Relaxed structures from a DFT study of SiH3(NiPr2) adsorbed on Mo(110), with half a layer of O in threefold hollows (2×1)

They can include metastable forms and reference structures, such as a clean host or a free molecule. Learned potentials proposed many of the starting structures, and made any amorphous part.

A slab (C6H17Mo64NO8Si), relaxed in rev-vdW-DF2 with the first 32 atoms held:
97
Lattice="10.9054 0 0 -3.6351 10.2817 0 0 0 29.0377" pbc="T T F"
Mo 0.909 1.286 5.007
Mo 3.635 1.286 5.007
Mo 6.361 1.286 5.007
Mo 9.088 1.286 5.007
Mo 0 3.856 5.007
Mo 2.727 3.856 5.007
Mo 5.453 3.856 5.007
Mo 8.179 3.856 5.007
Mo -0.909 6.426 5.007
Mo 1.817 6.426 5.007
Mo 4.544 6.426 5.007
Mo 7.27 6.426 5.007
Mo -1.817 8.997 5.007
Mo 0.909 8.997 5.007
Mo 3.635 8.997 5.007
Mo 6.361 8.997 5.007
Mo 0 0 7.232
Mo 2.727 0 7.232
Mo 5.453 0 7.232
Mo 8.179 0 7.232
Mo -0.909 2.57 7.232
Mo 1.817 2.57 7.232
Mo 4.544 2.57 7.232
Mo 7.27 2.57 7.232
Mo -1.817 5.141 7.232
Mo 0.909 5.141 7.232
Mo 3.635 5.141 7.232
Mo 6.361 5.141 7.232
Mo -2.727 7.711 7.232
Mo 0 7.711 7.232
Mo 2.727 7.711 7.232
Mo 5.453 7.711 7.232
Mo 3.617 1.304 9.446
Mo 9.073 1.302 9.445
Mo 2.705 3.875 9.446
Mo 8.16 3.871 9.424
Mo 1.805 6.45 9.447
Mo 7.255 6.441 9.441
Mo 0.885 9.014 9.435
Mo 6.339 9.012 9.443
Mo 0.903 1.296 9.5
Mo 6.357 1.29 9.497
Mo -0.004 3.859 9.485
Mo 5.446 3.864 9.493
Mo -0.916 6.434 9.489
Mo 4.541 6.429 9.501
Mo -1.826 9.004 9.495
Mo 3.632 9.005 9.495
Mo 10.788 0.077 11.65
Mo 9.868 2.703 11.615
Mo 8.991 5.226 11.638
Mo 2.594 7.835 11.649
Mo 8.054 7.807 11.649
Mo 5.341 0.071 11.654
Mo 7.301 2.537 11.699
Mo 1.826 2.552 11.711
Mo 4.422 2.679 11.651
Mo 0.88 5.112 11.705
Mo 6.372 5.115 11.693
Mo 3.54 5.197 11.672
Mo -0.013 7.698 11.697
Mo 5.461 7.676 11.704
Mo 4.541 10.236 11.703
Mo -0.904 10.267 11.703
O 1.312 0.913 12.843
O 6.759 0.908 12.838
O 5.88 3.47 12.832
O 4.989 6.037 12.849
H 2.277 6.055 12.784
O -1.418 8.641 12.839
O -0.511 6.072 12.851
O 4.069 8.618 12.856
O 0.457 3.432 13.092
H 9.697 0.343 14.209
H 8.141 2.811 14.544
Si 0.712 3.452 14.797
H 2.124 3.001 14.934
H 8.815 4.432 14.887
H 0.499 4.872 15.172
C 9.896 0.068 15.262
H 0.97 0.853 15.288
C 8.38 3.527 15.346
H 6.611 9.307 15.282
N -0.314 2.433 15.697
H 8.932 0.108 15.794
H 7.434 3.822 15.827
C 0.041 1.003 15.863
C 9.347 2.902 16.352
H 8.857 2.004 16.763
H -0.835 4.794 17.164
C 0.335 0.651 17.325
H -2.975 9.885 17.403
C -1.277 3.852 17.521
H 1.131 1.293 17.727
H 10.346 0.768 17.957
H 8.695 4.097 18.049
H -0.58 3.396 18.239

A slab (C6H17Mo64NO8Si), relaxed in vdW-DF2 with the first 32 atoms held:
97
Lattice="11.1831 0 0 -3.7277 10.5435 0 0 0 29.7772" pbc="T T F"
Mo 0.932 1.318 5.134
Mo 3.727 1.318 5.134
Mo 6.523 1.318 5.134
Mo 9.319 1.318 5.134
Mo 0 3.954 5.134
Mo 2.796 3.954 5.134
Mo 5.592 3.954 5.134
Mo 8.387 3.954 5.134
Mo -0.932 6.59 5.134
Mo 1.864 6.59 5.134
Mo 4.66 6.59 5.134
Mo 7.456 6.59 5.134
Mo -1.864 9.226 5.134
Mo 0.932 9.226 5.134
Mo 3.727 9.226 5.134
Mo 6.523 9.226 5.134
Mo 0 0 7.417
Mo 2.796 0 7.417
Mo 5.592 0 7.417
Mo 8.387 0 7.417
Mo -0.932 2.636 7.417
Mo 1.864 2.636 7.417
Mo 4.66 2.636 7.417
Mo 7.456 2.636 7.417
Mo -1.864 5.272 7.417
Mo 0.932 5.272 7.417
Mo 3.727 5.272 7.417
Mo 6.523 5.272 7.417
Mo -2.796 7.907 7.417
Mo 0 7.907 7.417
Mo 2.796 7.907 7.417
Mo 5.592 7.907 7.417
Mo 0.932 1.329 9.743
Mo 3.714 1.34 9.69
Mo 6.522 1.322 9.738
Mo 9.305 1.332 9.687
Mo -0.01 3.951 9.731
Mo 2.769 3.977 9.693
Mo 5.587 3.969 9.734
Mo 8.367 3.972 9.662
Mo -0.931 6.593 9.735
Mo 1.855 6.606 9.699
Mo 4.668 6.596 9.746
Mo 7.443 6.607 9.683
Mo -1.867 9.235 9.736
Mo 0.904 9.243 9.669
Mo 3.725 9.234 9.736
Mo 6.501 9.245 9.681
Mo 11.053 0.07 11.941
Mo 4.509 2.764 11.946
Mo 10.098 2.782 11.917
Mo 9.223 5.353 11.935
Mo 8.249 8.007 11.942
Mo 2.651 8.052 11.922
Mo 5.473 0.053 11.953
Mo 1.875 2.594 12.016
Mo 7.503 2.59 11.996
Mo 0.957 5.245 12.049
Mo 6.551 5.237 11.992
Mo 3.616 5.286 12.007
Mo 0.01 7.876 11.999
Mo 5.62 7.85 12.006
Mo -0.899 10.514 12.008
Mo 4.691 10.492 12.008
O 1.34 0.911 13.14
O 6.926 0.919 13.131
O 6.042 3.547 13.126
O -1.448 8.848 13.133
O 4.168 8.825 13.14
O -0.526 6.218 13.157
O 5.108 6.184 13.156
H 2.317 5.726 13.317
O 0.442 3.486 13.433
H 9.839 0.3 14.744
H 8.231 2.803 15.068
Si 0.637 3.547 15.157
H 2.049 3.157 15.342
H 8.884 4.437 15.313
H 0.362 4.947 15.512
H 0.904 0.92 15.626
C 10.133 0.074 15.773
C 8.509 3.542 15.822
H 6.799 9.598 15.799
N -0.382 2.504 16.061
C 0.025 1.07 16.259
H 9.23 0.098 16.388
H 7.603 3.827 16.364
C 9.567 2.967 16.787
H 9.132 2.076 17.245
H -0.919 4.907 17.536
C 0.444 0.781 17.719
H -2.924 10.296 17.808
C -1.295 3.96 17.929
H 1.246 1.454 18.029
H 10.789 0.902 18.41
H 8.984 4.173 18.506
H -0.545 3.546 18.605
